Relaxed surfaces of As3SnSb4 (R3m)

Miller indices refer to the conventional cell with roughly a = 4.1 Å, c = 46.2 Å. A slab's termination, or an adsorbate's site, needn't be the most stable one. Unless it was free, the lattice is the bulk crystal's, which may come from another functional.

A (0001) slab (3 As, 4 Sb and 1 Sn atoms), relaxed in r2SCAN with the first 4 atoms held:
8
Lattice="4.0808 0 0 -2.0404 3.5341 0 0 0 27.1681" pbc="T T F"
As 0 2.356 10.905
Sb 0 0 12.3
As 2.04 1.178 14.643
Sn 0 2.356 15.939
As 0 0 7.066
Sb 2.04 1.178 8.456
Sb 0 0 18.4
Sb 2.04 1.178 20.032

A (0001) slab (3 As, 4 Sb and 1 Sn atoms), relaxed in r2SCAN with the first 4 atoms held:
8
Lattice="4.0808 0 0 -2.0404 3.5341 0 0 0 27.2206" pbc="T T F"
As 0 2.356 11.282
Sb 0 0 12.669
As 2.04 1.178 15.047
Sb 0 2.356 16.442
Sb 0 0 7.208
Sb 2.04 1.178 8.821
As 0 0 18.749
Sn 2.04 1.178 20.066
